Relaxed structures: Fm-3m HoN(100) on P63/mmc WSe2(0001)

5 cells of HoN(100) on 6 of WSe2(0001), with [011] along [11-20]; the film is strained by +0.1% and −3.7% in the plane and +0.9% along its normal. The learned potential PET-MAD placed the film on the substrate, for up to three pairs of terminations. DFT then relaxed up to 6 Å on each side of the interface, with the rest of the substrate held and the rest of the film rigid, and the same atoms of each slab alone.

The interface (50 Ho, 50 N, 48 Se and 24 W atoms), relaxed in r2SCAN+rVV10:
172
Lattice="3.2993 0 0 0 17.1438 0 0 0 61.44" pbc="T T F"
Se 1.656 0.946 6.557
Se 0.006 3.803 6.557
Se 1.656 6.66 6.557
Se 0.006 9.517 6.557
Se 1.656 12.375 6.557
Se 0.006 15.232 6.557
W 0.004 1.898 8.221
W 1.653 4.755 8.221
W 0.004 7.613 8.221
W 1.653 10.47 8.221
W 0.004 13.327 8.221
W 1.653 16.185 8.221
Se 1.653 0.945 9.881
Se 0.004 3.802 9.881
Se 1.653 6.66 9.881
Se 0.004 9.517 9.881
Se 1.653 12.374 9.881
Se 0.004 15.232 9.881
Se 0 1.905 13.197
Se 1.65 4.762 13.197
Se 0 7.619 13.197
Se 1.65 10.477 13.197
Se 0 13.334 13.197
Se 1.65 16.191 13.197
W 1.65 0.952 14.863
W 0 3.81 14.863
W 1.65 6.667 14.863
W 0 9.524 14.863
W 1.65 12.382 14.863
W 0 15.239 14.863
Se 0 1.905 16.529
Se 1.65 4.762 16.529
Se 0 7.619 16.529
Se 1.65 10.477 16.529
Se 0 13.334 16.529
Se 1.65 16.191 16.529
Se 1.65 0.952 19.739
Se 0 3.81 19.739
Se 1.65 6.667 19.739
Se 0 9.524 19.739
Se 1.65 12.382 19.739
Se 0 15.239 19.739
W 0 1.905 21.405
W 1.65 4.762 21.405
W 0 7.619 21.405
W 1.65 10.477 21.405
W 0 13.334 21.405
W 1.65 16.191 21.405
Se 1.65 0.952 23.071
Se 0 3.81 23.071
Se 1.65 6.667 23.071
Se 0 9.524 23.071
Se 1.65 12.382 23.071
Se 0 15.239 23.071
Se 3.292 1.93 26.291
Se 3.293 13.309 26.314
Se 1.658 16.19 26.26
Se 1.657 4.782 26.369
Se 3.297 7.62 26.413
Se 1.656 10.455 26.387
W 1.642 0.944 27.935
W 0.009 15.247 27.932
W 0.008 3.792 28.013
W 1.642 12.397 28.006
W 1.647 6.657 28.074
W 0.008 9.532 28.072
Se 3.286 1.852 29.632
Se 1.665 16.191 29.603
Se 1.662 4.717 29.705
Se 3.296 7.619 29.742
Se 1.66 10.524 29.722
Se 3.287 13.384 29.655
Ho 2.538 0.71 32.824
Ho 2.524 4.143 32.826
Ho 2.538 7.566 32.834
Ho 2.526 10.988 32.83
Ho 2.537 14.416 32.826
N 0.894 2.429 32.902
N 0.878 5.856 32.909
N 0.877 9.275 32.912
N 0.896 12.699 32.906
N 0.867 16.135 32.901
N 2.534 0.708 35.2
Ho 0.884 2.423 35.223
N 2.531 4.136 35.209
Ho 0.882 5.85 35.228
N 2.533 7.564 35.218
Ho 0.884 9.278 35.23
N 2.532 10.993 35.212
Ho 0.883 12.706 35.225
N 2.534 14.421 35.203
Ho 0.885 16.136 35.221
Ho 2.534 0.707 37.664
N 0.884 2.421 37.664
Ho 2.534 4.136 37.664
N 0.884 5.85 37.664
Ho 2.534 7.564 37.664
N 0.884 9.279 37.664
Ho 2.534 10.993 37.664
N 0.884 12.707 37.664
Ho 2.534 14.422 37.664
N 0.884 16.136 37.664
N 2.534 0.707 40.108
Ho 0.884 2.421 40.108
N 2.534 4.136 40.108
Ho 0.884 5.85 40.108
N 2.534 7.564 40.108
Ho 0.884 9.279 40.108
N 2.534 10.993 40.108
Ho 0.884 12.707 40.108
N 2.534 14.422 40.108
Ho 0.884 16.136 40.108
Ho 2.534 0.707 42.551
N 0.884 2.421 42.551
Ho 2.534 4.136 42.551
N 0.884 5.85 42.551
Ho 2.534 7.564 42.551
N 0.884 9.279 42.551
Ho 2.534 10.993 42.551
N 0.884 12.707 42.551
Ho 2.534 14.422 42.551
N 0.884 16.136 42.551
N 2.534 0.707 44.995
Ho 0.884 2.421 44.995
N 2.534 4.136 44.995
Ho 0.884 5.85 44.995
N 2.534 7.564 44.995
Ho 0.884 9.279 44.995
N 2.534 10.993 44.995
Ho 0.884 12.707 44.995
N 2.534 14.422 44.995
Ho 0.884 16.136 44.995
Ho 2.534 0.707 47.438
N 0.884 2.421 47.438
Ho 2.534 4.136 47.438
N 0.884 5.85 47.438
Ho 2.534 7.564 47.438
N 0.884 9.279 47.438
Ho 2.534 10.993 47.438
N 0.884 12.707 47.438
Ho 2.534 14.422 47.438
N 0.884 16.136 47.438
N 2.534 0.707 49.882
Ho 0.884 2.421 49.882
N 2.534 4.136 49.882
Ho 0.884 5.85 49.882
N 2.534 7.564 49.882
Ho 0.884 9.279 49.882
N 2.534 10.993 49.882
Ho 0.884 12.707 49.882
N 2.534 14.422 49.882
Ho 0.884 16.136 49.882
Ho 2.535 0.705 52.368
N 0.881 2.422 52.382
Ho 2.535 4.134 52.368
N 0.881 5.85 52.382
Ho 2.535 7.563 52.368
N 0.881 9.279 52.382
Ho 2.535 10.992 52.368
N 0.881 12.708 52.382
Ho 2.535 14.421 52.368
N 0.881 16.137 52.382
N 2.531 0.704 54.736
N 2.531 4.133 54.736
N 2.531 7.562 54.736
N 2.531 10.99 54.736
N 2.531 14.419 54.736
Ho 0.884 2.419 54.791
Ho 0.884 5.847 54.791
Ho 0.884 9.276 54.791
Ho 0.884 12.705 54.791
Ho 0.884 16.134 54.791

The strained slab of Fm-3m HoN(100) alone (50 Ho and 50 N atoms), relaxed in r2SCAN+rVV10:
100
Lattice="3.2993 0 0 0 17.1438 0 0 0 35.84" pbc="T T F"
Ho 2.539 0.705 6.988
N 0.888 2.419 7.04
Ho 2.539 4.134 6.988
N 0.888 5.848 7.04
Ho 2.539 7.562 6.988
N 0.888 9.277 7.04
Ho 2.539 10.991 6.988
N 0.888 12.706 7.04
Ho 2.539 14.42 6.988
N 0.888 16.134 7.04
N 2.539 0.705 9.349
N 2.539 4.134 9.349
N 2.539 7.563 9.349
N 2.539 10.991 9.349
N 2.539 14.42 9.349
Ho 0.89 2.419 9.37
Ho 0.89 5.848 9.37
Ho 0.89 9.277 9.37
Ho 0.89 12.705 9.37
Ho 0.89 16.134 9.37
Ho 2.539 0.705 11.811
N 0.889 2.42 11.811
Ho 2.539 4.134 11.811
N 0.889 5.848 11.811
Ho 2.539 7.563 11.811
N 0.889 9.277 11.811
Ho 2.539 10.991 11.811
N 0.889 12.706 11.811
Ho 2.539 14.42 11.811
N 0.889 16.134 11.811
N 2.539 0.705 14.254
Ho 0.889 2.42 14.254
N 2.539 4.134 14.254
Ho 0.889 5.848 14.254
N 2.539 7.563 14.254
Ho 0.889 9.277 14.254
N 2.539 10.991 14.254
Ho 0.889 12.706 14.254
N 2.539 14.42 14.254
Ho 0.889 16.134 14.254
Ho 2.539 0.705 16.698
N 0.889 2.42 16.698
Ho 2.539 4.134 16.698
N 0.889 5.848 16.698
Ho 2.539 7.563 16.698
N 0.889 9.277 16.698
Ho 2.539 10.991 16.698
N 0.889 12.706 16.698
Ho 2.539 14.42 16.698
N 0.889 16.134 16.698
N 2.539 0.705 19.141
Ho 0.889 2.42 19.141
N 2.539 4.134 19.141
Ho 0.889 5.848 19.141
N 2.539 7.563 19.141
Ho 0.889 9.277 19.141
N 2.539 10.991 19.141
Ho 0.889 12.706 19.141
N 2.539 14.42 19.141
Ho 0.889 16.134 19.141
Ho 2.539 0.705 21.585
N 0.889 2.42 21.585
Ho 2.539 4.134 21.585
N 0.889 5.848 21.585
Ho 2.539 7.563 21.585
N 0.889 9.277 21.585
Ho 2.539 10.991 21.585
N 0.889 12.706 21.585
Ho 2.539 14.42 21.585
N 0.889 16.134 21.585
N 2.539 0.705 24.029
Ho 0.889 2.42 24.029
N 2.539 4.134 24.029
Ho 0.889 5.848 24.029
N 2.539 7.563 24.029
Ho 0.889 9.277 24.029
N 2.539 10.991 24.029
Ho 0.889 12.706 24.029
N 2.539 14.42 24.029
Ho 0.889 16.134 24.029
Ho 2.541 0.704 26.514
N 0.887 2.42 26.529
Ho 2.541 4.133 26.514
N 0.887 5.849 26.529
Ho 2.541 7.561 26.514
N 0.887 9.277 26.529
Ho 2.541 10.99 26.514
N 0.887 12.706 26.529
Ho 2.541 14.419 26.514
N 0.887 16.135 26.529
N 2.536 0.702 28.883
Ho 0.89 2.417 28.937
N 2.536 4.131 28.883
Ho 0.89 5.846 28.937
N 2.536 7.56 28.883
Ho 0.89 9.274 28.937
N 2.536 10.989 28.883
Ho 0.89 12.703 28.937
N 2.536 14.418 28.883
Ho 0.89 16.132 28.937
